Relaxed structures from a DFT study of interstitial H in amorphous Ga-Zn oxide (Ga:Zn = 2:1)

They can include metastable forms and reference structures, such as a clean host or a free molecule. Learned potentials proposed many of the starting structures, and made any amorphous part.

A periodic cell (Ga48HO96Zn24, charge +1), relaxed in HSE06:
169
Lattice="12.835 0 0 0 12.835 0 0 0 12.835" pbc="T T T"
Ga 5.055 2.123 0.139
Ga 9.171 8.021 0.059
O 1.09 12.766 0.075
O 1.376 9.982 0.217
Ga 10.912 3.173 0.303
O 9.255 3.725 0.42
O 3.669 8.301 0.424
O 2.873 4.762 0.516
O 11.54 12.097 0.547
O 6.769 2.538 0.567
O 8.978 0.286 0.698
Ga 1.877 1.425 0.708
O 9.403 9.824 0.651
O 10.861 7.21 0.831
Ga 3.191 10.039 0.842
O 5.527 6.04 0.926
H 3.619 4.413 1.021
O 0.746 6.979 0.962
Ga 0.239 11.183 1.134
O 3.585 1.78 1.173
O 8.548 7.02 1.536
O 6.114 0.073 1.612
Ga 7.583 1.144 1.567
Ga 4.221 7.174 1.692
Zn 1.646 5.479 1.822
O 12.057 9.741 1.89
Zn 10.633 0.363 2.006
O 11.136 2.48 2.016
Ga 6.904 6.604 2.045
Ga 0.124 8.175 2.223
Ga 10.276 9.989 2.288
O 1.09 1.688 2.434
Ga 10.163 6.9 2.592
O 5.666 7.957 2.603
O 3.614 10.606 2.557
O 0.093 4.737 2.662
O 4.957 3.826 2.773
O 1.02 11.62 2.797
Ga 12.681 2.977 2.931
O 8.15 2.17 2.951
O 3.181 6.3 2.956
O 9.874 11.622 2.972
Zn 5.004 12.076 2.984
Zn 3.688 2.313 3.058
Zn 9.614 3.411 3.093
O 1.603 8.637 3.247
Zn 6.738 3.477 3.346
O 7.232 5.442 3.432
O 11.89 7.271 3.405
O 9.62 8.641 3.375
O 10.246 5.256 3.533
Ga 0.574 0.319 3.692
Ga 2.132 10.354 3.667
O 11.597 0.593 3.902
Ga 4.102 4.943 3.931
O 4.446 0.824 3.956
Ga 5.749 9.083 4.047
O 6.16 10.863 4.057
O 2.773 3.667 4.195
Ga 12.141 5.662 4.263
Zn 2.026 7.274 4.533
Ga 10.15 12.016 4.746
O 12.646 3.082 4.786
O 7.122 8.067 4.891
Ga 6.806 6.198 5.045
Ga 8.764 8.952 4.977
O 0.997 5.681 5.112
O 6.619 2.81 5.205
O 9.641 3.091 5.173
O 4.998 5.91 5.234
O 4.388 9.044 5.24
O 1.343 0.53 5.322
Ga 1.388 3.861 5.349
O 8.662 10.777 5.334
Ga 5.393 1.412 5.396
O 2.175 10.587 5.434
Zn 9.681 4.981 5.544
Zn 11.222 1.897 5.557
Ga 6.97 11.406 5.646
O 11.463 11.269 5.746
O 9.467 0.591 5.816
Ga 8.194 2.044 5.842
O 6.806 0.37 6.043
O 11.329 5.803 6.027
O 7.968 5.537 6.289
Ga 3.946 10.546 6.281
Ga 2.849 0.71 6.362
O 2.525 7.322 6.402
Zn 4.434 7.487 6.405
O 4.233 12.36 6.358
O 4.047 2.144 6.476
O 9.586 8.413 6.472
Zn 0.095 12.324 6.537
O 12.624 8.568 6.654
Zn 11.051 9.696 6.749
Zn 1.479 9.343 6.92
O 1.871 3.944 7.115
O 5.985 10.628 7.069
O 11.849 1.007 7.253
Ga 1.986 5.811 7.34
Ga 12.02 6.972 7.275
Zn 9.954 0.014 7.603
O 8.043 2.861 7.669
Ga 7.47 4.651 7.873
Zn 9.049 7.275 7.854
O 3.051 10.139 7.857
Zn 5.724 12.489 7.914
O 1.987 0.605 8.01
Zn 4.708 3.033 8.047
O 5.535 7.518 7.962
O 0.496 11.115 8.049
O 5.683 4.637 8.333
O 0.526 6.287 8.365
Zn 6.044 9.295 8.5
O 10.394 11.035 8.483
Zn 1.798 2.551 8.574
O 10.851 7.527 8.598
O 7.891 12.593 8.632
Ga 2.276 11.66 8.693
O 5.863 1.536 8.832
O 3.043 5.997 8.856
O 8.235 5.963 8.916
Ga 11.807 1.431 9.041
Ga 4.857 6.166 8.998
Ga 7.796 1.61 9.064
O 9.989 1.316 9.165
O 4.153 12.296 9.325
Ga 12.049 11.087 9.366
O 0.065 2.789 9.54
Ga 8.778 11.211 9.505
O 7.753 9.702 9.561
O 3.392 2.652 9.77
Ga 4.476 1.139 10.041
Ga 1.436 6.491 10.02
O 12.282 12.752 10.191
Ga 11.323 7.933 10.282
O 5.182 9.37 10.418
O 2.013 10.999 10.416
O 12.265 9.606 10.495
Zn 8.187 6.53 10.74
O 2.148 8.076 10.684
Zn 3.977 10.92 10.698
O 8.091 2.08 10.84
O 1.6 4.815 10.825
O 4.9 6.405 10.826
O 12.591 6.84 11.026
Zn 9.675 0.976 11.108
O 9.561 11.84 11.07
Ga 0.248 3.558 11.187
O 9.813 7.587 11.206
Ga 6.865 9.445 11.213
Ga 1.204 9.563 11.195
Zn 3.994 8.039 11.321
Ga 2.94 3.787 11.549
O 7.315 4.959 11.562
O 5.06 0.821 11.712
O 11.383 1.846 11.911
O 4.732 3.68 11.941
Ga 12.34 0.241 12.014
O 7.426 7.929 12.024
O 1.571 2.576 12.12
Ga 7.9 3.345 12.143
Ga 5.625 5.322 12.077
O 7.151 10.978 12.179
O 12.067 4.459 12.457
O 4.121 11.07 12.576
Ga 8.86 11.431 12.725
Ga 12.204 6.345 12.755
Zn 5.692 12.081 12.773

A periodic cell (Ga48HO96Zn24, charge +1), relaxed in r2SCAN:
169
Lattice="12.835 0 0 0 12.835 0 0 0 12.835" pbc="T T T"
Ga 9.187 8.024 0.029
O 1.136 12.832 0.039
Ga 4.958 2.198 0.064
Ga 10.887 3.193 0.312
O 1.413 9.967 0.252
O 9.197 3.7 0.42
O 3.726 8.221 0.384
O 6.681 2.666 0.61
O 9.393 9.836 0.628
O 11.579 12.106 0.57
O 8.971 0.316 0.658
O 2.995 5.374 0.727
Ga 1.872 1.463 0.785
O 10.86 7.241 0.827
O 5.655 5.885 0.925
Ga 3.26 9.925 0.875
O 0.722 6.999 1.042
Ga 0.28 11.179 1.146
O 3.595 1.837 1.224
Ga 4.061 6.813 1.5
O 8.553 7.046 1.499
O 6.141 0.043 1.586
Ga 7.571 1.139 1.566
O 12.051 9.776 1.922
Zn 10.647 0.367 1.998
O 11.085 2.473 2.028
Zn 1.603 5.505 2.021
Ga 6.874 6.79 2.002
Ga 0.092 8.199 2.283
Ga 10.257 10.009 2.271
Zn 6.823 3.781 2.416
O 1.058 1.675 2.487
O 5.512 7.924 2.512
Ga 10.143 6.903 2.588
O 3.669 10.518 2.589
O 0.02 4.726 2.682
O 1.084 11.629 2.791
O 8.039 2.274 2.91
Zn 5.021 12.009 2.926
Ga 12.636 2.956 2.957
O 9.832 11.646 2.951
Zn 3.713 2.282 3.132
Zn 9.587 3.401 3.145
O 3.187 6.311 3.124
O 5.115 3.678 3.205
O 7.237 5.501 3.306
O 1.57 8.651 3.306
O 9.601 8.651 3.344
O 11.848 7.272 3.445
O 10.209 5.253 3.546
Ga 0.566 0.287 3.718
Ga 2.166 10.347 3.691
O 11.582 0.566 3.901
O 4.415 0.708 3.913
Ga 4.074 4.923 4.033
Ga 5.652 9.039 3.952
O 6.165 10.808 4.026
O 2.693 3.656 4.139
Ga 12.109 5.66 4.301
H 6.217 3.211 4.573
Zn 2.053 7.279 4.563
Ga 10.18 11.992 4.735
O 12.578 3.083 4.814
O 7.088 8.038 4.795
Ga 8.731 8.916 4.945
Ga 6.795 6.164 4.968
O 0.978 5.674 5.142
O 9.591 3.055 5.162
O 4.371 9.026 5.243
O 5.014 5.87 5.32
O 8.697 10.743 5.329
O 1.295 0.542 5.356
Ga 5.288 1.176 5.442
O 6.479 2.74 5.391
Ga 1.35 3.833 5.357
O 2.197 10.637 5.457
Zn 11.207 1.866 5.586
Zn 9.659 4.957 5.552
Ga 6.997 11.345 5.604
O 11.491 11.243 5.745
O 9.512 0.566 5.828
Ga 8.179 1.972 5.841
O 6.878 0.332 5.934
O 11.299 5.77 6.062
O 7.933 5.485 6.229
Ga 3.978 10.545 6.282
Ga 2.796 0.679 6.403
O 3.973 2.124 6.392
O 2.523 7.327 6.434
Zn 4.445 7.474 6.416
O 9.58 8.374 6.433
O 4.27 12.387 6.367
O 12.641 8.538 6.593
Zn 0.104 12.291 6.587
Zn 11.055 9.659 6.731
Zn 1.499 9.309 6.91
O 1.832 3.918 7.119
O 6.001 10.605 7.052
O 11.852 0.99 7.291
Ga 1.963 5.791 7.335
Ga 12.02 6.969 7.273
O 8.076 2.828 7.639
Zn 9.979 12.811 7.619
Ga 7.462 4.625 7.833
Zn 9.057 7.266 7.833
O 3.084 10.104 7.853
O 1.931 0.512 8.027
Zn 4.699 2.986 7.967
O 5.549 7.486 7.968
Zn 5.817 12.39 7.993
O 0.502 11.03 8.063
O 5.685 4.589 8.307
O 0.502 6.263 8.38
Zn 6.026 9.262 8.498
O 10.416 10.994 8.478
Zn 1.822 2.528 8.588
O 10.859 7.601 8.58
O 7.943 12.536 8.588
Ga 2.288 11.597 8.711
O 5.937 1.451 8.758
O 8.266 5.935 8.871
O 3.026 5.987 8.852
Ga 7.843 1.573 9.043
Ga 4.846 6.112 8.977
Ga 11.815 1.429 9.079
O 9.983 1.315 9.197
O 4.205 12.224 9.331
Ga 12.061 11.064 9.385
O 3.492 2.543 9.5
O 7.755 9.659 9.547
Ga 8.804 11.154 9.5
O 0.127 2.743 9.623
Ga 4.509 1.113 9.968
Ga 1.437 6.512 10.015
O 12.283 12.74 10.203
Ga 11.328 7.946 10.285
O 5.176 9.374 10.4
O 2.018 11.002 10.45
O 12.261 9.616 10.552
Zn 8.165 6.544 10.684
O 2.159 8.098 10.654
O 4.932 6.419 10.798
Zn 3.976 10.916 10.754
O 8.039 1.982 10.867
O 1.613 4.884 10.908
O 12.602 6.874 11.046
Zn 9.678 0.946 11.147
O 9.577 11.81 11.065
Ga 0.289 3.597 11.229
O 9.793 7.587 11.169
Ga 6.853 9.427 11.203
Ga 1.21 9.558 11.233
Zn 4 8.035 11.288
O 7.306 4.899 11.415
O 5.075 0.865 11.682
O 11.365 1.845 11.935
O 4.569 3.759 11.945
Ga 12.352 0.252 12.024
Ga 5.649 5.303 12.023
O 7.41 7.903 12.014
Ga 7.894 3.323 12.081
O 7.127 10.987 12.141
Ga 2.812 4.267 12.159
O 12.004 4.495 12.437
O 1.55 2.865 12.451
O 4.124 11.059 12.631
Ga 8.829 11.434 12.708
Zn 5.677 12.114 12.728
Ga 12.225 6.37 12.782

A periodic cell (Ga48HO96Zn24, charge +1), relaxed in HSE06:
169
Lattice="12.835 0 0 0 12.835 0 0 0 12.835" pbc="T T T"
O 1.139 0.014 0.037
Ga 9.186 8.032 0.025
Ga 4.954 2.203 0.057
O 1.411 9.98 0.241
Ga 10.89 3.19 0.305
O 9.205 3.696 0.397
O 3.722 8.228 0.394
O 6.677 2.664 0.598
O 9.396 9.84 0.627
O 11.594 12.111 0.571
O 8.957 0.301 0.69
O 2.992 5.388 0.73
Ga 1.872 1.474 0.786
O 10.843 7.219 0.821
O 5.652 5.902 0.922
Ga 3.255 9.934 0.866
O 0.701 6.993 1.046
Ga 0.274 11.171 1.147
O 3.591 1.86 1.219
Ga 4.06 6.821 1.503
O 8.544 7.074 1.503
O 6.13 0.054 1.588
Ga 7.559 1.143 1.567
O 12.044 9.764 1.906
Zn 10.644 0.356 2
O 11.091 2.482 2.023
Zn 1.6 5.516 2.028
Ga 6.869 6.803 1.998
Ga 0.084 8.196 2.283
Ga 10.256 10.002 2.27
Zn 6.82 3.79 2.409
O 1.055 1.672 2.486
O 5.515 7.935 2.514
Ga 10.133 6.902 2.581
O 3.643 10.533 2.576
O 0.023 4.717 2.688
O 1.06 11.621 2.794
O 8.037 2.29 2.891
Zn 5.017 12.009 2.932
Ga 12.638 2.952 2.96
O 9.849 11.633 2.963
Zn 3.726 2.29 3.13
Zn 9.599 3.389 3.148
O 3.2 6.309 3.126
O 5.128 3.679 3.222
O 7.237 5.513 3.292
O 1.554 8.646 3.309
O 9.604 8.651 3.348
O 11.834 7.272 3.433
O 10.206 5.256 3.546
Ga 0.561 0.288 3.715
Ga 2.152 10.342 3.679
O 11.583 0.57 3.9
O 4.413 0.712 3.918
Ga 4.084 4.925 4.036
Ga 5.664 9.033 3.961
O 6.158 10.804 4.031
O 2.709 3.665 4.154
Ga 12.097 5.668 4.289
H 6.218 3.188 4.563
Zn 2.05 7.271 4.563
Ga 10.167 11.987 4.744
O 12.6 3.064 4.813
O 7.1 8.033 4.789
Ga 8.736 8.917 4.944
Ga 6.809 6.16 4.957
O 0.959 5.68 5.116
O 9.593 3.044 5.164
O 1.303 0.504 5.348
Ga 1.349 3.857 5.348
O 5.034 5.87 5.31
O 4.394 9.022 5.256
O 8.682 10.74 5.32
Ga 5.288 1.167 5.442
O 6.486 2.715 5.374
O 2.206 10.605 5.444
Zn 11.212 1.861 5.585
Zn 9.667 4.945 5.552
Ga 6.986 11.34 5.608
O 11.479 11.245 5.748
O 9.502 0.562 5.829
Ga 8.18 1.97 5.848
O 6.869 0.322 5.945
O 11.302 5.771 6.06
O 7.935 5.474 6.219
Ga 3.973 10.536 6.279
Ga 2.799 0.668 6.392
O 3.981 2.104 6.401
O 2.538 7.293 6.43
Zn 4.457 7.462 6.414
O 9.579 8.382 6.433
O 4.264 12.372 6.354
O 12.648 8.524 6.604
Zn 0.093 12.295 6.591
Zn 11.068 9.647 6.714
Zn 1.497 9.315 6.905
O 1.838 3.93 7.108
O 6.002 10.608 7.06
O 11.849 0.993 7.297
Ga 12.034 6.953 7.276
Ga 1.985 5.785 7.361
O 8.065 2.829 7.639
Zn 9.974 12.822 7.629
Ga 7.463 4.631 7.829
Zn 9.079 7.266 7.838
O 3.076 10.113 7.848
O 1.935 0.508 8.014
Zn 4.709 2.979 7.974
O 5.544 7.486 7.98
Zn 5.808 12.395 7.985
O 0.495 11.036 8.065
O 5.689 4.595 8.302
O 0.517 6.261 8.386
Zn 6.027 9.262 8.507
O 10.414 11.007 8.496
Zn 1.826 2.526 8.579
O 10.875 7.582 8.582
O 7.958 12.552 8.595
Ga 2.283 11.6 8.705
O 5.936 1.446 8.766
O 8.271 5.932 8.865
O 3.035 5.989 8.871
Ga 7.835 1.577 9.044
Ga 4.854 6.112 8.986
Ga 11.82 1.432 9.083
O 9.993 1.338 9.193
O 4.2 12.229 9.328
Ga 12.059 11.068 9.387
O 3.494 2.534 9.494
Ga 8.804 11.168 9.507
O 0.133 2.74 9.631
O 7.748 9.683 9.559
Ga 4.506 1.108 9.967
Ga 1.439 6.516 10.025
O 12.274 12.74 10.209
Ga 11.332 7.944 10.284
O 5.177 9.373 10.411
O 2.012 10.998 10.437
O 12.264 9.612 10.541
Zn 8.181 6.529 10.689
O 2.155 8.099 10.664
Zn 3.969 10.912 10.741
O 4.94 6.419 10.803
O 8.043 1.99 10.858
O 1.617 4.891 10.917
O 12.601 6.875 11.05
Zn 9.685 0.953 11.129
O 9.554 11.823 11.077
Ga 0.298 3.606 11.227
O 9.802 7.59 11.17
Ga 6.852 9.434 11.209
Ga 1.208 9.562 11.226
Zn 4.001 8.03 11.297
O 7.301 4.898 11.425
O 5.066 0.871 11.681
O 11.362 1.835 11.941
Ga 12.36 0.256 12.027
O 4.561 3.77 11.957
Ga 5.648 5.305 12.027
O 7.424 7.912 12.002
Ga 7.893 3.321 12.076
Ga 2.808 4.276 12.174
O 7.12 10.981 12.163
O 12.002 4.49 12.426
O 1.547 2.878 12.457
O 4.122 11.055 12.618
Ga 8.816 11.437 12.718
Zn 5.667 12.117 12.733
Ga 12.214 6.365 12.779

A periodic cell (Ga48HO96Zn24, charge +1), relaxed in r2SCAN:
169
Lattice="12.835 0 0 0 12.835 0 0 0 12.835" pbc="T T T"
Ga 4.967 2.178 0.031
O 1.13 12.828 0.033
Ga 9.144 8.035 0.051
O 1.405 9.976 0.233
Ga 10.906 3.193 0.282
O 9.218 3.672 0.444
O 3.696 8.227 0.386
O 6.699 2.517 0.523
O 9.003 0.315 0.6
O 9.373 9.845 0.635
O 11.575 12.099 0.554
O 2.923 5.375 0.726
Ga 1.866 1.464 0.764
O 5.591 5.967 0.85
O 10.81 7.227 0.852
Ga 3.249 9.942 0.858
O 0.664 7.004 1.067
Ga 0.269 11.175 1.131
O 3.602 1.769 1.18
Ga 7.561 1.113 1.491
Ga 4 6.802 1.482
O 8.479 7.108 1.551
O 6.213 12.749 1.567
O 12.034 9.77 1.925
Zn 10.639 0.383 1.973
O 11.126 2.51 2.015
Zn 1.541 5.512 2.019
Ga 6.804 6.733 1.967
Ga 0.061 8.201 2.32
Ga 10.242 10.042 2.269
O 1.071 1.714 2.475
Ga 10.121 6.941 2.604
O 5.472 7.844 2.582
O 3.646 10.556 2.57
O 12.816 4.763 2.818
O 1.061 11.646 2.774
O 8.115 2.109 2.913
O 4.99 3.884 2.856
O 9.839 11.68 2.949
Zn 5.039 12.034 2.93
Zn 3.744 2.336 3.039
Ga 12.639 2.96 3.011
Zn 9.587 3.341 3.048
O 3.114 6.332 3.118
Zn 6.701 3.354 3.349
O 1.539 8.674 3.319
H 8.309 5.443 3.409
O 7.247 5.495 3.418
O 9.629 8.683 3.37
O 9.725 5.319 3.468
O 11.827 7.212 3.48
Ga 0.579 0.315 3.699
Ga 2.146 10.378 3.674
O 4.562 0.826 3.85
O 11.6 0.618 3.88
Ga 4.051 4.947 3.99
Ga 5.647 9.033 3.952
O 6.16 10.795 4.011
O 2.733 3.625 4.152
Ga 12.337 5.735 4.434
Zn 2.205 7.383 4.579
Ga 10.176 12.033 4.731
O 7.089 8.071 4.834
O 12.633 3.085 4.867
Ga 8.74 8.953 4.963
O 9.665 3.09 5.113
Ga 6.754 6.239 5.114
O 6.646 2.795 5.226
O 4.322 9.015 5.201
O 1.349 0.583 5.318
O 1.159 5.646 5.267
O 4.972 5.901 5.299
O 8.694 10.78 5.322
Ga 5.423 1.355 5.367
Ga 1.438 3.736 5.414
O 2.161 10.644 5.444
Zn 9.698 4.974 5.524
Zn 11.232 1.88 5.599
Ga 6.975 11.363 5.583
O 11.504 11.287 5.722
O 9.521 0.606 5.829
Ga 8.227 2.033 5.844
O 6.856 0.328 5.993
O 11.349 5.784 6.03
O 7.974 5.52 6.258
Ga 3.955 10.543 6.256
O 4.279 12.358 6.286
Ga 2.873 0.69 6.354
O 4.055 2.138 6.375
O 2.497 7.432 6.472
Zn 4.407 7.526 6.46
O 9.58 8.399 6.453
O 12.601 8.56 6.596
Zn 0.151 12.321 6.562
Zn 11.044 9.72 6.733
Zn 1.475 9.324 6.911
O 5.993 10.584 7.019
O 1.883 3.895 7.166
O 11.881 0.995 7.283
Ga 1.935 5.809 7.277
Ga 11.994 7.005 7.306
Zn 9.981 12.825 7.616
O 8.129 2.859 7.654
O 3.086 10.098 7.835
Ga 7.495 4.635 7.859
Zn 9.01 7.338 7.876
O 5.592 7.468 7.931
Zn 5.812 12.44 7.879
O 1.971 0.517 7.97
Zn 4.719 2.992 7.98
O 0.518 11.043 8.038
O 5.707 4.597 8.294
O 0.494 6.269 8.365
O 10.44 10.988 8.448
Zn 6.04 9.268 8.461
Zn 1.845 2.497 8.599
O 10.829 7.579 8.612
O 7.981 12.54 8.57
Ga 2.313 11.608 8.678
O 5.965 1.457 8.75
O 3.027 6.015 8.791
O 8.258 5.966 8.894
Ga 7.866 1.575 9.037
Ga 4.848 6.112 8.954
Ga 11.834 1.431 9.072
O 10.011 1.309 9.191
O 4.222 12.213 9.272
Ga 12.08 11.072 9.364
O 3.518 2.527 9.5
O 7.796 9.627 9.499
Ga 8.82 11.148 9.474
O 0.143 2.746 9.614
Ga 4.533 1.086 9.942
Ga 1.459 6.518 9.988
O 12.312 12.74 10.186
Ga 11.326 7.962 10.303
O 5.196 9.348 10.353
O 2.037 11.008 10.42
O 12.276 9.622 10.53
O 2.176 8.099 10.644
Zn 8.184 6.524 10.716
Zn 4.002 10.9 10.695
O 8.082 2.009 10.842
O 4.919 6.401 10.775
O 1.631 4.889 10.878
O 12.61 6.889 11.048
O 9.619 11.789 11.032
Zn 9.683 0.938 11.144
Ga 0.3 3.612 11.212
O 9.808 7.583 11.209
Ga 6.874 9.421 11.151
Ga 1.229 9.568 11.208
Zn 4.022 8.034 11.295
O 7.325 4.887 11.45
O 5.035 0.82 11.661
O 11.39 1.847 11.917
O 4.562 3.756 11.947
Ga 12.355 0.245 12.008
Ga 5.652 5.284 11.998
O 7.406 7.908 11.999
Ga 7.89 3.296 12.124
O 7.151 10.998 12.051
Ga 2.811 4.268 12.152
O 1.546 2.874 12.44
O 12.022 4.51 12.435
O 4.158 10.994 12.575
Ga 8.839 11.433 12.668
Zn 5.681 12.089 12.699
Ga 12.188 6.393 12.772

A periodic cell (Ga48HO96Zn24, charge +1), relaxed in HSE06:
169
Lattice="12.835 0 0 0 12.835 0 0 0 12.835" pbc="T T T"
O 1.134 0.009 0.032
Ga 4.966 2.179 0.025
Ga 9.146 8.042 0.046
O 1.402 9.987 0.222
Ga 10.911 3.19 0.273
O 9.228 3.67 0.408
O 3.694 8.235 0.397
O 6.701 2.506 0.499
O 8.994 0.297 0.633
O 9.379 9.848 0.633
O 11.589 12.103 0.554
O 2.924 5.39 0.729
Ga 1.867 1.474 0.763
O 5.593 5.981 0.849
O 10.798 7.21 0.846
Ga 3.244 9.951 0.851
O 0.643 6.996 1.068
Ga 0.263 11.168 1.131
O 3.599 1.79 1.174
Ga 7.555 1.117 1.489
Ga 4.003 6.81 1.483
O 8.474 7.126 1.55
O 6.196 12.77 1.571
O 12.028 9.759 1.912
Zn 10.639 0.369 1.977
O 11.135 2.531 2.01
Zn 1.542 5.526 2.023
Ga 6.805 6.744 1.963
Ga 0.052 8.196 2.315
Ga 10.241 10.033 2.269
O 1.073 1.715 2.474
Ga 10.112 6.938 2.597
O 5.481 7.852 2.582
O 3.621 10.569 2.56
O 12.832 4.756 2.839
O 1.039 11.638 2.774
O 8.113 2.131 2.89
O 4.995 3.889 2.863
Zn 5.035 12.037 2.938
Zn 3.75 2.344 3.038
Ga 12.642 2.956 3.016
Zn 9.598 3.34 3.048
O 9.855 11.664 2.962
O 3.127 6.336 3.119
O 1.522 8.668 3.319
Zn 6.703 3.361 3.354
H 8.306 5.449 3.402
O 7.253 5.506 3.411
O 9.63 8.679 3.372
O 9.716 5.322 3.464
O 11.817 7.208 3.468
Ga 0.576 0.316 3.692
Ga 2.129 10.372 3.662
O 11.603 0.628 3.868
O 4.557 0.832 3.858
Ga 4.06 4.953 3.988
Ga 5.658 9.028 3.959
O 6.151 10.79 4.014
O 2.75 3.637 4.17
Ga 12.334 5.746 4.429
Zn 2.202 7.38 4.578
Ga 10.152 12.022 4.743
O 7.099 8.067 4.832
O 12.66 3.064 4.868
Ga 8.744 8.953 4.963
O 9.672 3.086 5.116
Ga 6.767 6.239 5.108
O 6.659 2.777 5.22
O 4.345 9.009 5.212
O 1.357 0.538 5.306
O 1.147 5.659 5.262
O 4.99 5.9 5.291
O 8.673 10.776 5.312
Ga 5.427 1.354 5.365
Ga 1.439 3.764 5.407
O 2.167 10.606 5.431
Zn 9.7 4.971 5.516
Zn 11.239 1.873 5.592
Ga 6.959 11.356 5.589
O 11.484 11.29 5.727
O 9.51 0.605 5.827
Ga 8.236 2.037 5.849
O 6.84 0.316 5.999
O 11.351 5.787 6.023
Ga 2.874 0.679 6.344
O 7.975 5.516 6.257
Ga 3.943 10.53 6.251
O 4.267 12.338 6.277
O 4.065 2.115 6.385
O 2.509 7.415 6.47
Zn 4.419 7.514 6.459
O 9.574 8.409 6.457
O 12.599 8.552 6.614
Zn 0.139 12.321 6.561
Zn 11.048 9.716 6.737
Zn 1.475 9.319 6.908
O 5.992 10.586 7.028
O 1.893 3.909 7.156
O 11.881 0.998 7.285
Ga 1.948 5.811 7.292
Ga 12.003 6.993 7.309
Zn 9.98 0.004 7.625
O 8.116 2.857 7.655
O 3.078 10.104 7.832
Ga 7.495 4.637 7.86
Zn 9.026 7.329 7.878
O 5.585 7.469 7.947
Zn 5.776 12.444 7.859
O 1.975 0.516 7.958
Zn 4.727 2.985 7.989
O 0.513 11.051 8.039
O 5.709 4.602 8.289
O 0.504 6.27 8.369
Zn 6.038 9.27 8.473
O 10.442 10.994 8.464
Zn 1.852 2.5 8.59
O 10.839 7.557 8.615
O 8.009 12.555 8.568
Ga 2.306 11.61 8.671
O 5.96 1.443 8.756
O 3.032 6.02 8.802
O 8.265 5.956 8.893
Ga 7.854 1.572 9.034
Ga 4.851 6.11 8.964
Ga 11.846 1.434 9.072
O 10.03 1.337 9.185
O 4.209 12.216 9.272
Ga 12.082 11.075 9.366
O 3.521 2.519 9.497
O 7.788 9.652 9.513
Ga 8.822 11.159 9.478
O 0.153 2.743 9.622
Ga 4.527 1.079 9.944
Ga 1.463 6.519 9.994
O 12.305 12.74 10.191
Ga 11.33 7.957 10.301
O 5.197 9.348 10.367
O 2.027 11.001 10.407
O 12.279 9.617 10.519
Zn 8.201 6.507 10.723
O 2.172 8.098 10.654
Zn 3.99 10.895 10.686
O 8.086 2.011 10.827
O 4.92 6.395 10.781
O 1.639 4.896 10.888
O 12.61 6.89 11.05
O 9.597 11.802 11.041
Zn 9.695 0.947 11.117
Ga 0.311 3.622 11.208
O 9.817 7.582 11.211
Ga 6.873 9.428 11.16
Ga 1.226 9.568 11.203
Zn 4.022 8.028 11.303
O 7.318 4.884 11.456
O 5.024 0.822 11.661
O 11.388 1.836 11.924
Ga 12.364 0.248 12.01
O 4.556 3.763 11.961
Ga 5.65 5.283 12.005
O 7.422 7.915 11.988
Ga 7.892 3.29 12.11
O 7.145 10.989 12.079
Ga 2.809 4.276 12.166
O 1.544 2.888 12.447
O 12.021 4.507 12.422
O 4.153 10.992 12.565
Ga 8.831 11.436 12.676
Zn 5.671 12.089 12.708
Ga 12.176 6.388 12.765
